Relaxed structures from a DFT study of Th at the Σ11 (113)[1-10] symmetric tilt grain boundary in fcc Ir

They can include metastable forms and reference structures, such as a clean host or a free molecule. Learned potentials proposed many of the starting structures, and made any amorphous part.

A slab (154 Ir and 1 Th atoms), relaxed in r2SCAN with the first 21 atoms held:
155
Lattice="9.5158 -4.5086 0 0 9.0173 0 0 0 37.1" pbc="T T F"
Ir 2.036 0.199 17.839
Ir 4.755 0.199 17.839
Ir 7.474 0.199 17.839
Ir 0.677 4.708 17.839
Ir 3.396 4.707 17.839
Ir 6.114 4.707 17.839
Ir 8.833 4.707 17.839
Ir 7.474 -2.278 19.133
Ir 0.677 2.231 19.133
Ir 3.396 2.231 19.133
Ir 6.114 2.231 19.133
Ir 8.833 2.231 19.133
Ir 2.036 6.739 19.133
Ir 4.755 6.739 19.133
Ir 2.036 0.206 20.416
Ir 4.755 0.206 20.416
Ir 7.474 0.206 20.416
Ir 0.677 4.715 20.416
Ir 3.396 4.715 20.416
Ir 6.114 4.715 20.416
Ir 8.833 4.715 20.416
Th 2.037 0.224 4.965
Ir 2.036 6.796 6.428
Ir 4.772 -2.203 6.462
Ir 7.485 -2.19 6.49
Ir 0.674 2.326 6.465
Ir 3.398 2.326 6.465
Ir 6.103 2.317 6.49
Ir 8.816 2.304 6.461
Ir 0.646 -0.171 7.361
Ir 3.422 -0.171 7.364
Ir 6.116 -0.181 7.392
Ir 8.818 -0.141 7.378
Ir 2.034 4.327 7.406
Ir 7.468 4.326 7.394
Ir 4.766 4.367 7.378
Ir 6.116 -2.687 8.663
Ir 8.834 -2.705 8.667
Ir 2.035 1.803 8.655
Ir 4.753 1.805 8.667
Ir 7.473 1.823 8.663
Ir 0.676 6.349 8.661
Ir 3.396 6.35 8.66
Ir 2.037 -0.618 9.796
Ir 4.777 -0.62 9.823
Ir 7.48 -0.616 9.787
Ir 0.678 3.894 9.775
Ir 3.396 3.895 9.774
Ir 6.109 3.893 9.789
Ir 8.813 3.888 9.823
Ir 0.676 1.43 10.94
Ir 3.395 1.43 10.94
Ir 8.83 1.43 10.948
Ir 2.036 5.943 10.93
Ir 4.756 5.939 10.947
Ir 7.473 -3.075 10.952
Ir 6.113 1.434 10.951
Ir 3.396 -1.026 12.1
Ir 6.123 -1.026 12.112
Ir 8.835 -1.025 12.097
Ir 2.035 3.483 12.091
Ir 4.752 3.483 12.097
Ir 7.464 3.482 12.111
Ir 0.676 7.991 12.1
Ir 8.836 -3.484 13.275
Ir 2.036 1.024 13.275
Ir 4.753 1.025 13.274
Ir 7.476 1.025 13.272
Ir 0.679 5.533 13.271
Ir 3.393 5.533 13.271
Ir 6.113 5.534 13.272
Ir 4.752 -1.439 14.426
Ir 7.472 -1.438 14.424
Ir 0.678 3.071 14.423
Ir 3.394 3.071 14.423
Ir 6.115 3.071 14.425
Ir 8.835 3.07 14.427
Ir 2.036 7.579 14.428
Ir 0.675 0.618 15.578
Ir 3.395 0.618 15.578
Ir 6.114 0.619 15.578
Ir 8.832 0.617 15.577
Ir 2.035 5.126 15.575
Ir 4.755 5.126 15.577
Ir 7.472 5.127 15.578
Ir 6.117 -1.84 16.785
Ir 8.835 -1.84 16.786
Ir 2.037 2.668 16.787
Ir 4.756 2.668 16.786
Ir 7.474 2.668 16.786
Ir 0.677 7.175 16.787
Ir 3.398 7.175 16.788
Ir 6.114 -1.836 21.468
Ir 8.833 -1.836 21.468
Ir 2.036 2.672 21.468
Ir 4.755 2.672 21.468
Ir 7.474 2.672 21.468
Ir 0.676 7.181 21.469
Ir 3.395 7.181 21.469
Ir 0.677 0.623 22.691
Ir 3.395 0.623 22.69
Ir 6.114 0.623 22.69
Ir 8.833 0.624 22.69
Ir 2.036 5.132 22.69
Ir 4.755 5.132 22.69
Ir 7.473 5.132 22.69
Ir 4.755 -1.432 23.815
Ir 7.474 -1.432 23.815
Ir 0.677 3.077 23.815
Ir 3.396 3.077 23.815
Ir 6.114 3.077 23.815
Ir 8.833 3.077 23.815
Ir 2.036 7.585 23.815
Ir 8.833 -3.479 25.004
Ir 2.036 1.029 25.004
Ir 4.755 1.029 25.004
Ir 7.474 1.029 25.004
Ir 0.677 5.538 25.004
Ir 3.396 5.538 25.005
Ir 6.115 5.538 25.005
Ir 3.394 -1.021 26.151
Ir 6.113 -1.021 26.151
Ir 8.832 -1.021 26.151
Ir 2.035 3.488 26.151
Ir 4.754 3.488 26.151
Ir 7.473 3.488 26.151
Ir 0.676 7.996 26.151
Ir 7.474 -3.068 27.312
Ir 0.677 1.44 27.312
Ir 3.396 1.44 27.312
Ir 6.115 1.441 27.312
Ir 8.834 1.441 27.312
Ir 2.037 5.949 27.312
Ir 4.755 5.949 27.312
Ir 2.037 -0.639 28.427
Ir 4.755 -0.639 28.427
Ir 7.474 -0.639 28.427
Ir 0.677 3.87 28.427
Ir 3.396 3.87 28.427
Ir 6.115 3.869 28.427
Ir 8.834 3.87 28.427
Ir 6.112 -2.629 29.716
Ir 8.831 -2.629 29.716
Ir 2.034 1.879 29.716
Ir 4.753 1.879 29.716
Ir 7.472 1.879 29.716
Ir 0.675 6.388 29.716
Ir 3.394 6.388 29.716
Ir 0.677 -0.145 30.603
Ir 3.396 -0.145 30.603
Ir 6.115 -0.145 30.603
Ir 8.834 -0.145 30.603
Ir 2.036 4.364 30.603
Ir 4.755 4.364 30.603
Ir 7.474 4.364 30.603

A slab (153 Ir and 1 Th atoms), relaxed in r2SCAN with the first 21 atoms held:
154
Lattice="9.5158 -4.5086 0 0 9.0173 0 0 0 37.1" pbc="T T F"
Ir 2.036 0.199 17.839
Ir 4.755 0.199 17.839
Ir 7.474 0.199 17.839
Ir 0.677 4.708 17.839
Ir 3.396 4.707 17.839
Ir 6.114 4.707 17.839
Ir 8.833 4.707 17.839
Ir 7.474 -2.278 19.133
Ir 0.677 2.231 19.133
Ir 3.396 2.231 19.133
Ir 6.114 2.231 19.133
Ir 8.833 2.231 19.133
Ir 2.036 6.739 19.133
Ir 4.755 6.739 19.133
Ir 2.036 0.206 20.416
Ir 4.755 0.206 20.416
Ir 7.474 0.206 20.416
Ir 0.677 4.715 20.416
Ir 3.396 4.715 20.416
Ir 6.114 4.715 20.416
Ir 8.833 4.715 20.416
Ir 4.755 -2.203 6.492
Ir 7.474 -2.203 6.492
Ir 0.677 2.306 6.492
Ir 3.396 2.306 6.492
Ir 6.114 2.306 6.492
Ir 8.833 2.306 6.492
Ir 2.036 6.814 6.492
Ir 0.674 -0.181 7.388
Ir 3.393 -0.181 7.388
Ir 6.112 -0.181 7.388
Ir 8.831 -0.181 7.388
Ir 2.033 4.328 7.388
Ir 4.752 4.328 7.388
Ir 7.471 4.327 7.388
Ir 6.114 -2.697 8.665
Ir 8.833 -2.697 8.665
Ir 2.036 1.812 8.665
Ir 4.755 1.811 8.665
Ir 7.473 1.811 8.665
Ir 0.676 6.32 8.665
Ir 3.395 6.32 8.665
Ir 2.037 -0.617 9.792
Ir 4.756 -0.617 9.792
Ir 7.475 -0.617 9.792
Ir 0.678 3.891 9.792
Ir 3.397 3.891 9.792
Ir 6.116 3.891 9.792
Ir 8.834 3.891 9.792
Ir 7.473 -3.077 10.942
Ir 0.676 1.431 10.942
Ir 3.394 1.431 10.942
Ir 6.113 1.432 10.942
Ir 8.832 1.432 10.942
Ir 2.035 5.94 10.942
Ir 4.754 5.94 10.942
Ir 3.395 -1.028 12.097
Ir 6.113 -1.028 12.098
Ir 8.832 -1.028 12.097
Ir 2.035 3.481 12.097
Ir 4.754 3.481 12.097
Ir 7.473 3.481 12.098
Ir 0.676 7.99 12.097
Ir 8.833 -3.485 13.275
Ir 2.036 1.024 13.275
Ir 4.755 1.024 13.275
Ir 7.474 1.023 13.275
Ir 0.677 5.532 13.275
Ir 3.396 5.532 13.275
Ir 6.114 5.532 13.275
Ir 4.755 -1.439 14.425
Ir 7.473 -1.439 14.425
Ir 0.677 3.07 14.425
Ir 3.395 3.07 14.425
Ir 6.114 3.07 14.425
Ir 8.833 3.07 14.425
Ir 2.036 7.579 14.425
Ir 0.676 0.617 15.578
Ir 3.394 0.617 15.578
Ir 6.113 0.617 15.578
Ir 8.833 0.617 15.578
Ir 2.035 5.125 15.578
Ir 4.754 5.125 15.578
Ir 7.473 5.126 15.578
Ir 6.115 -1.841 16.788
Ir 8.834 -1.841 16.787
Ir 2.037 2.667 16.788
Ir 4.756 2.667 16.786
Ir 7.475 2.667 16.788
Ir 0.678 7.176 16.787
Ir 3.397 7.176 16.787
Ir 6.114 -1.836 21.47
Ir 8.835 -1.836 21.469
Ir 2.036 2.671 21.471
Ir 4.754 2.673 21.468
Ir 7.473 2.672 21.469
Ir 0.677 7.179 21.467
Ir 3.395 7.179 21.468
Ir 0.677 0.623 22.687
Ir 3.395 0.624 22.687
Ir 6.106 0.623 22.692
Ir 8.832 0.622 22.687
Ir 2.036 5.131 22.69
Ir 4.757 5.13 22.688
Ir 7.482 5.132 22.693
Ir 4.748 -1.433 23.816
Ir 7.473 -1.431 23.82
Ir 0.679 3.076 23.82
Ir 3.394 3.076 23.821
Ir 6.115 3.077 23.821
Ir 8.839 3.076 23.815
Ir 2.036 7.588 23.822
Ir 8.832 -3.479 24.996
Ir 2.036 1.032 25.014
Ir 4.755 1.029 24.995
Ir 7.476 1.026 24.988
Ir 0.677 5.533 25
Ir 3.394 5.533 25.001
Ir 6.113 5.533 24.988
Ir 6.107 -1.031 26.148
Ir 7.477 3.478 26.148
Ir 3.385 -1.014 26.156
Ir 8.839 -1.023 26.157
Ir 2.034 3.487 26.184
Ir 4.745 3.486 26.159
Ir 0.683 8.002 26.155
Ir 7.465 -3.073 27.281
Ir 0.683 1.448 27.327
Ir 3.388 1.448 27.327
Ir 6.122 1.434 27.28
Ir 8.83 1.438 27.292
Ir 4.756 5.946 27.292
Ir 2.035 5.962 27.314
Ir 7.482 -0.655 28.428
Ir 4.742 -0.603 28.422
Ir 6.106 3.852 28.429
Ir 8.846 3.906 28.422
Ir 2.035 -0.594 28.476
Ir 0.691 3.851 28.465
Ir 3.378 3.851 28.465
Ir 0.634 6.387 29.607
Ir 3.438 6.386 29.605
Ir 8.8 -2.662 29.664
Ir 6.105 -2.633 29.697
Ir 4.784 1.846 29.662
Ir 7.479 1.876 29.695
Ir 6.156 -0.151 30.609
Ir 8.836 -0.147 30.613
Ir 4.748 4.36 30.612
Ir 7.43 4.357 30.61
Ir 0.592 -0.239 30.701
Ir 3.478 -0.239 30.7
Ir 2.033 4.522 30.694
Th 2.036 1.998 30.999
